Relaxed surfaces of PtBiTe (P213)

Miller indices refer to the conventional cell with roughly a = 6.7 Å. A slab's termination, or an adsorbate's site, needn't be the most stable one. Unless it was free, the lattice is the bulk crystal's, which may come from another functional.

A (100) slab with C added as an adsorbate (8 Bi, 1 C, 8 Pt and 8 Te atoms), relaxed in RPBE with the first 18 atoms held:
25
Lattice="6.821 0 0 0 6.821 0 0 0 26.4808" pbc="T T F"
Bi 2.34 1.159 6
Te 0.892 4.473 6.033
Pt 6.802 0.073 7.015
Pt 3.212 3.562 7.129
Bi 5.898 2.642 7.647
Te 4.188 6.096 7.594
Bi 0.913 5.769 9.421
Te 2.508 2.381 9.488
Pt 0.021 3.22 10.329
Pt 3.446 6.708 10.272
Te 5.971 0.698 11.158
Bi 4.283 4.144 11.153
Bi 2.538 0.733 12.828
Te 0.85 4.109 12.823
Pt 3.375 3.297 13.709
Pt 6.8 6.631 13.652
Te 4.313 5.792 14.493
Bi 5.908 2.359 14.56
Bi 0.978 5.937 16.208
Te 2.713 2.61 16.322
Pt 3.599 0.039 16.834
Pt 0.156 3.406 17.01
C 5.018 0.037 18.109
Bi 4.773 4.549 18.311
Te 6.771 1.123 18.394

A (100) slab with C added as an adsorbate (8 Bi, 1 C, 8 Pt and 8 Te atoms), relaxed in RPBE with the first 18 atoms held:
25
Lattice="6.821 0 0 0 6.821 0 0 0 26.4808" pbc="T T F"
Bi 2.34 1.159 6
Te 0.892 4.473 6.033
Pt 6.802 0.073 7.015
Pt 3.212 3.562 7.129
Bi 5.898 2.642 7.647
Te 4.188 6.096 7.594
Bi 0.913 5.769 9.421
Te 2.508 2.381 9.488
Pt 0.021 3.22 10.329
Pt 3.446 6.708 10.272
Te 5.971 0.698 11.158
Bi 4.283 4.144 11.153
Bi 2.538 0.733 12.828
Te 0.85 4.109 12.823
Pt 3.375 3.297 13.709
Pt 6.8 6.631 13.652
Te 4.313 5.792 14.493
Bi 5.908 2.359 14.56
Te 2.551 2.568 16.305
Bi 0.838 6.024 16.293
Pt 3.461 0.101 16.927
Pt 6.793 3.318 17.075
Te 5.832 0.877 18.021
C 5.666 4.287 18.141
Bi 3.484 4.613 18.441

A (100) slab (8 Bi, 8 Pt and 8 Te atoms), relaxed in RPBE with the first 18 atoms held:
24
Lattice="6.821 0 0 0 6.821 0 0 0 26.4808" pbc="T T F"
Bi 2.34 1.159 6
Te 0.892 4.473 6.033
Pt 6.802 0.073 7.015
Pt 3.212 3.562 7.129
Bi 5.898 2.642 7.647
Te 4.188 6.096 7.594
Bi 0.913 5.769 9.421
Te 2.508 2.381 9.488
Pt 0.021 3.22 10.329
Pt 3.446 6.708 10.272
Te 5.971 0.698 11.158
Bi 4.283 4.144 11.153
Bi 2.538 0.733 12.828
Te 0.85 4.109 12.823
Pt 3.375 3.297 13.709
Pt 6.8 6.631 13.652
Te 4.313 5.792 14.493
Bi 5.908 2.359 14.56
Bi 0.923 6.054 16.333
Te 2.637 2.684 16.386
Pt 3.612 0.148 16.856
Pt 0.026 3.481 16.968
Te 5.933 1.054 17.961
Bi 4.492 4.566 17.985

A (100) slab with CH3 added as an adsorbate (8 Bi, 1 C, 3 H, 8 Pt and 8 Te atoms), relaxed in RPBE with the first 18 atoms held:
28
Lattice="6.821 0 0 0 6.821 0 0 0 26.4808" pbc="T T F"
Bi 2.34 1.159 6
Te 0.892 4.473 6.033
Pt 6.802 0.073 7.015
Pt 3.212 3.562 7.129
Bi 5.898 2.642 7.647
Te 4.188 6.096 7.594
Bi 0.913 5.769 9.421
Te 2.508 2.381 9.488
Pt 0.021 3.22 10.329
Pt 3.446 6.708 10.272
Te 5.971 0.698 11.158
Bi 4.283 4.144 11.153
Bi 2.538 0.733 12.828
Te 0.85 4.109 12.823
Pt 3.375 3.297 13.709
Pt 6.8 6.631 13.652
Te 4.313 5.792 14.493
Bi 5.908 2.359 14.56
Te 2.638 2.53 16.331
Bi 0.918 5.877 16.27
Pt 0.053 3.322 16.978
Pt 3.541 6.7 17.032
Te 6.018 0.885 17.898
Bi 4.47 4.253 18.029
C 2.847 0.164 19.045
H 2.379 1.151 19.135
H 2.108 6.219 19.314
H 3.683 0.109 19.755
